Relaxed structures from a DFT study of HfCl4 adsorbed on GaN(0001), with H on three in four of the top Ga atoms

They can include metastable forms and reference structures, such as a clean host or a free molecule. Learned potentials proposed many of the starting structures, and made any amorphous part.

A slab (Ga48H18N48), relaxed in r2SCAN+rVV10 with the first 57 atoms held:
114
Lattice="11.0056 0 0 -5.5028 9.5311 0 0 0 28" pbc="T T F"
H 1.828 0.011 5
H -0.904 1.589 5
H 1.828 3.166 5
H 7.331 3.188 5
H 4.598 4.766 5
H 7.331 6.343 5
H 1.828 6.365 5
H -0.904 7.943 5
H 1.828 9.52 5
N 7.339 0.003 6.02
N 4.586 1.589 5.953
N 10.085 1.589 6.02
N 1.836 3.18 6.02
N 7.339 3.174 6.02
N -0.917 4.766 5.953
N 4.582 4.766 6.02
N -3.667 6.357 6.02
N 1.836 6.351 6.02
N -0.921 7.943 6.02
N 4.586 7.943 5.953
N -3.667 9.528 6.02
Ga 3.708 0.068 6.603
Ga 0.917 1.589 6.64
Ga 6.341 1.589 6.603
Ga 3.708 3.109 6.603
Ga -1.795 3.245 6.603
Ga 0.839 4.766 6.603
Ga 6.42 4.766 6.64
Ga -1.795 6.286 6.603
Ga 3.708 6.422 6.603
Ga 0.917 7.943 6.64
Ga 6.341 7.943 6.603
Ga 3.708 9.463 6.603
N 3.668 0 8.559
N 9.171 0 8.559
N 0.917 1.589 8.559
N 6.42 1.589 8.559
N -1.834 3.177 8.559
N 3.668 3.177 8.559
N 0.917 4.766 8.559
N 6.42 4.766 8.559
N -1.834 6.354 8.559
N 3.668 6.354 8.559
N -4.586 7.943 8.559
N 0.917 7.943 8.559
Ga 1.834 0 9.197
Ga 7.337 0 9.197
Ga -0.917 1.589 9.197
Ga 4.586 1.589 9.197
Ga 1.834 3.177 9.197
Ga 7.337 3.177 9.197
Ga -0.917 4.766 9.197
Ga 4.586 4.766 9.197
Ga -3.668 6.354 9.197
Ga 1.834 6.354 9.197
Ga -0.917 7.943 9.197
Ga 4.586 7.943 9.197
N 1.824 0 11.134
N 7.345 0.001 11.133
N -0.911 1.579 11.134
N 1.832 3.164 11.133
N 7.333 3.184 11.131
N 4.597 4.765 11.132
N 7.325 6.355 11.134
N -0.918 7.946 11.13
N 4.592 7.95 11.135
N 4.585 1.588 11.164
N -0.926 4.764 11.163
N 1.839 6.361 11.162
Ga 0.928 4.742 11.732
Ga 0.912 1.575 11.831
Ga 6.451 1.591 11.778
Ga 9.155 3.136 11.775
Ga 3.659 3.203 11.778
Ga 6.426 4.769 11.83
Ga -1.863 6.382 11.774
Ga 3.717 6.362 11.775
Ga 6.416 7.945 11.828
Ga 0.903 7.978 11.78
Ga -1.862 9.511 11.778
Ga 3.678 9.526 11.826
N 9.171 0.004 13.739
N 0.919 1.589 13.741
N 6.446 1.59 13.735
N 3.654 3.19 13.736
N 9.156 3.155 13.73
N 0.924 4.75 13.746
N 6.416 4.768 13.74
N 3.697 6.345 13.73
N -1.847 6.381 13.729
N -4.586 7.944 13.743
N 0.909 7.963 13.732
N -1.838 9.503 13.737
Ga 4.59 1.581 14.012
Ga -0.951 4.765 14.009
Ga 1.856 6.375 14.012
Ga 7.372 0.008 14.495
Ga -0.904 1.568 14.49
Ga 1.835 3.123 14.503
Ga 7.322 3.205 14.494
Ga 4.609 4.76 14.494
Ga 7.302 6.361 14.491
Ga -0.914 7.939 14.497
Ga 4.599 7.969 14.488
Ga -3.693 9.524 14.491
H 1.879 0.023 16.037
H -0.92 1.631 16.036
H 1.835 3.225 16.047
H 7.343 3.167 16.04
H 4.551 4.744 16.04
H -3.622 6.333 16.036
H -0.878 7.907 16.044
H 4.547 7.914 16.034
H 1.789 9.512 16.04
